Relaxed structures: P21/m HfS3(001) on Fd-3m Lu2Ti2O7(110)

4 cells of HfS3(001) on 1 of Lu2Ti2O7(110), with [010] along [1-10]; the film is strained by −2.2% and −2.5% in the plane and +1.7% along its normal. The learned potential PET-MAD placed the film on the substrate, for up to three pairs of terminations. DFT then relaxed up to 6 Å on each side of the interface, with the rest of the substrate held and the rest of the film rigid, and the same atoms of each slab alone.

The interface (24 Hf, 24 Lu, 84 O, 72 S and 24 Ti atoms), relaxed in r2SCAN+rVV10:
228
Lattice="7.0265 0 0 0 9.937 0 0 0 61.44" pbc="T T F"
O 1.916 7.409 6.697
O 5.103 7.409 6.693
Ti 3.511 8.386 6.991
Lu 7.025 8.839 7.027
O 2.132 9.895 7.167
O 4.899 9.895 7.17
O 0.001 0.979 8.132
O 3.514 1.992 8.503
O 7.024 4.833 8.513
Ti 1.836 1.094 8.611
Ti 5.19 1.095 8.61
O 3.51 5.107 8.632
Lu 1.76 6.287 8.671
Lu 5.262 6.286 8.671
O 7.024 7.701 8.734
O 3.513 7.898 8.714
O 1.466 2.564 9.939
O 5.559 2.562 9.945
Lu 3.515 3.628 10.098
Ti 0 3.838 10.071
O 1.921 9.927 10.06
O 5.104 9.928 10.059
Ti 3.514 8.68 10.54
Lu 0.001 8.559 10.644
O 1.419 5.017 10.705
O 5.603 5.015 10.702
O 2.077 7.5 10.773
O 4.949 7.501 10.777
Lu 1.696 1.398 12.144
Lu 5.332 1.404 12.14
O 3.513 2.57 12.089
O 0 2.934 12.134
O 3.51 9.61 12.127
O 7.024 0.06 12.213
O 3.515 5.457 12.216
Ti 1.768 6.138 12.188
Ti 5.266 6.137 12.188
O 0.001 7.045 12.209
O 1.467 4.968 13.646
O 5.559 4.968 13.646
O 2.046 7.453 13.646
O 4.981 7.453 13.646
Ti 0 3.726 13.935
Lu 3.513 3.726 13.935
Lu 0 8.695 13.935
Ti 3.513 8.695 13.935
O 2.046 0 14.224
O 4.981 0 14.224
O 1.467 2.484 14.224
O 5.559 2.484 14.224
O 0 0.409 15.692
Ti 1.757 1.242 15.692
Ti 5.27 1.242 15.692
O 3.513 2.075 15.692
O 0 4.559 15.692
O 3.513 4.968 15.692
Lu 1.757 6.211 15.692
Lu 5.27 6.211 15.692
O 0 7.453 15.692
O 3.513 7.862 15.692
O 2.046 0 17.159
O 4.981 0 17.159
O 1.467 2.484 17.159
O 5.559 2.484 17.159
Ti 0 3.726 17.448
Lu 3.513 3.726 17.448
Lu 0 8.695 17.448
Ti 3.513 8.695 17.448
O 1.467 4.968 17.738
O 5.559 4.968 17.738
O 2.046 7.453 17.738
O 4.981 7.453 17.738
O 0 0 19.205
Lu 1.757 1.242 19.205
Lu 5.27 1.242 19.205
O 3.513 2.484 19.205
O 0 2.893 19.205
O 3.513 5.378 19.205
Ti 1.757 6.211 19.205
Ti 5.27 6.211 19.205
O 0 7.044 19.205
O 3.513 9.528 19.205
O 1.467 4.968 20.672
O 5.559 4.968 20.672
O 2.046 7.453 20.672
O 4.981 7.453 20.672
Ti 0 3.726 20.961
Lu 3.513 3.726 20.961
Lu 0 8.695 20.961
Ti 3.513 8.695 20.961
O 2.046 0 21.251
O 4.981 0 21.251
O 1.467 2.484 21.251
O 5.559 2.484 21.251
O 0 0.47 22.67
Ti 1.749 1.172 22.697
Ti 5.277 1.172 22.696
O 3.513 2.093 22.672
O 3.514 5.038 22.657
Lu 1.826 6.378 22.741
Lu 5.204 6.374 22.735
O 7.025 4.651 22.755
O 0 7.531 22.783
O 3.515 7.881 22.752
O 1.446 2.528 24.113
O 5.579 2.529 24.113
O 2.092 0.044 24.177
O 4.931 0.046 24.177
Lu 3.512 3.601 24.221
Ti -0.001 3.707 24.335
O 1.614 4.962 24.781
O 5.413 4.963 24.782
Lu 0.001 8.591 24.763
Ti 3.513 8.815 24.81
O 2.03 7.535 24.916
O 4.999 7.538 24.919
Lu 1.747 1.344 26.145
Lu 5.277 1.344 26.143
O 3.511 2.738 26.115
O 0 2.938 26.128
O 7.025 0.172 26.173
Ti 1.68 6.06 26.237
Ti 5.349 6.064 26.235
O 0.003 6.952 26.352
O 3.512 9.834 26.352
O 3.515 5.946 26.72
O 1.424 4.884 27.662
O 5.606 4.891 27.663
Lu 3.525 3.918 27.803
Ti 0.002 3.378 27.879
O 1.566 2.376 28.115
O 5.447 2.387 28.111
S 7.02 9.061 30.523
S 3.507 1.145 30.621
S 3.507 4.014 30.636
S 7.021 4.075 30.594
S 3.508 6.111 30.622
S 3.507 9.005 30.578
S 7.02 1.193 30.696
S 7.021 6.154 30.663
Hf 1.749 0.101 32.172
Hf 5.265 0.101 32.172
Hf 1.741 5.085 32.208
Hf 5.274 5.085 32.207
S 1.751 2.594 33.129
S 5.264 2.594 33.129
S 1.75 7.558 33.125
S 5.265 7.558 33.125
S 3.507 0.105 34.069
S 7.02 0.1 34.072
S 3.507 5.075 34.075
S 7.021 5.073 34.084
Hf 3.507 2.589 35.01
Hf 7.02 2.589 35.01
Hf 3.507 7.558 35.01
Hf 7.02 7.558 35.01
S 1.755 1.558 36.594
S 5.268 1.558 36.594
S 1.746 3.634 36.581
S 5.26 3.634 36.581
S 1.755 6.526 36.594
S 5.268 6.526 36.594
S 1.746 8.603 36.581
S 5.26 8.603 36.581
S 3.51 0.216 39.693
S 7.024 0.216 39.693
S 3.504 2.29 39.694
S 7.017 2.29 39.694
S 3.51 5.184 39.693
S 7.024 5.184 39.693
S 3.504 7.258 39.694
S 7.017 7.258 39.694
Hf 1.75 1.255 41.272
Hf 5.264 1.255 41.272
Hf 1.75 6.223 41.272
Hf 5.264 6.223 41.272
S 1.75 3.739 42.201
S 5.264 3.739 42.201
S 1.75 8.708 42.201
S 5.264 8.708 42.201
S 3.507 1.254 43.151
S 7.02 1.254 43.151
S 3.507 6.223 43.151
S 7.02 6.223 43.151
Hf 3.507 3.739 44.08
Hf 7.02 3.739 44.08
Hf 3.507 8.707 44.08
Hf 7.02 8.707 44.08
S 1.755 2.707 45.664
S 5.268 2.707 45.664
S 1.746 4.784 45.651
S 5.26 4.784 45.651
S 1.755 7.675 45.664
S 5.268 7.675 45.664
S 1.746 9.752 45.651
S 5.26 9.752 45.651
S 3.51 1.365 48.763
S 7.024 1.365 48.763
S 3.504 3.439 48.764
S 7.017 3.439 48.764
S 3.51 6.333 48.763
S 7.024 6.333 48.763
S 3.504 8.408 48.764
S 7.017 8.408 48.764
Hf 1.75 2.404 50.342
Hf 5.264 2.404 50.342
Hf 1.75 7.372 50.342
Hf 5.264 7.372 50.342
S 1.749 4.887 51.263
S 5.262 4.887 51.263
S 1.749 9.856 51.263
S 5.262 9.856 51.263
S 3.506 2.405 52.212
S 7.019 2.405 52.212
S 3.506 7.373 52.212
S 7.019 7.373 52.212
Hf 3.505 4.889 53.135
Hf 7.019 4.889 53.135
Hf 3.505 9.858 53.135
Hf 7.019 9.858 53.135
S 1.745 0.96 54.706
S 5.258 0.96 54.706
S 1.753 3.853 54.716
S 5.266 3.853 54.716
S 1.745 5.929 54.706
S 5.258 5.929 54.706
S 1.753 8.822 54.716
S 5.266 8.822 54.716

The strained slab of P21/m HfS3(001) alone (24 Hf and 72 S atoms), relaxed in r2SCAN+rVV10:
96
Lattice="7.0265 0 0 0 9.937 0 0 0 38.4" pbc="T T F"
S 3.507 1.095 7.141
S 7.021 1.095 7.142
S 3.509 3.98 7.138
S 7.022 3.981 7.138
S 3.507 6.062 7.141
S 7.02 6.063 7.142
S 3.509 8.95 7.138
S 7.022 8.95 7.137
Hf 1.752 0.052 8.717
Hf 5.265 0.052 8.717
Hf 1.752 5.02 8.717
Hf 5.265 5.02 8.717
S 1.752 2.536 9.652
S 5.265 2.536 9.652
S 1.752 7.504 9.652
S 5.265 7.504 9.652
S 3.508 0.052 10.601
S 7.022 0.052 10.601
S 3.508 5.02 10.601
S 7.021 5.02 10.601
Hf 3.508 2.536 11.535
Hf 7.022 2.536 11.535
Hf 3.508 7.504 11.535
Hf 7.022 7.504 11.535
S 1.756 1.504 13.119
S 5.27 1.504 13.119
S 1.748 3.581 13.107
S 5.261 3.581 13.107
S 1.756 6.473 13.119
S 5.27 6.473 13.119
S 1.748 8.549 13.107
S 5.261 8.549 13.107
S 3.512 0.162 16.218
S 7.025 0.162 16.218
S 3.505 2.236 16.219
S 7.019 2.236 16.219
S 3.512 5.13 16.218
S 7.025 5.13 16.218
S 3.505 7.205 16.219
S 7.019 7.205 16.219
Hf 1.752 1.201 17.797
Hf 5.265 1.201 17.797
Hf 1.752 6.17 17.797
Hf 5.265 6.17 17.797
S 1.752 3.686 18.726
S 5.265 3.686 18.726
S 1.752 8.654 18.726
S 5.265 8.654 18.726
S 3.508 1.2 19.676
S 7.022 1.2 19.676
S 3.508 6.169 19.676
S 7.022 6.169 19.676
Hf 3.508 3.685 20.605
Hf 7.022 3.685 20.605
Hf 3.508 8.653 20.605
Hf 7.022 8.653 20.605
S 1.756 2.653 22.189
S 5.27 2.653 22.189
S 1.748 4.73 22.177
S 5.261 4.73 22.177
S 1.756 7.622 22.189
S 5.27 7.622 22.189
S 1.748 9.698 22.177
S 5.261 9.698 22.177
S 3.512 1.311 25.288
S 7.025 1.311 25.288
S 3.505 3.385 25.289
S 7.019 3.385 25.289
S 3.512 6.279 25.288
S 7.025 6.279 25.288
S 3.505 8.354 25.289
S 7.019 8.354 25.289
Hf 1.752 2.35 26.867
Hf 5.265 2.35 26.867
Hf 1.752 7.319 26.867
Hf 5.265 7.319 26.867
S 1.75 4.833 27.788
S 5.264 4.833 27.788
S 1.75 9.802 27.788
S 5.264 9.802 27.788
S 3.507 2.351 28.737
S 7.02 2.351 28.737
S 3.507 7.32 28.737
S 7.02 7.32 28.737
Hf 3.506 4.835 29.66
Hf 7.02 4.835 29.66
Hf 3.506 9.804 29.66
Hf 7.02 9.804 29.66
S 1.746 0.907 31.231
S 5.26 0.907 31.231
S 1.754 3.799 31.241
S 5.268 3.799 31.241
S 1.746 5.875 31.231
S 5.26 5.875 31.231
S 1.754 8.768 31.241
S 5.268 8.768 31.241
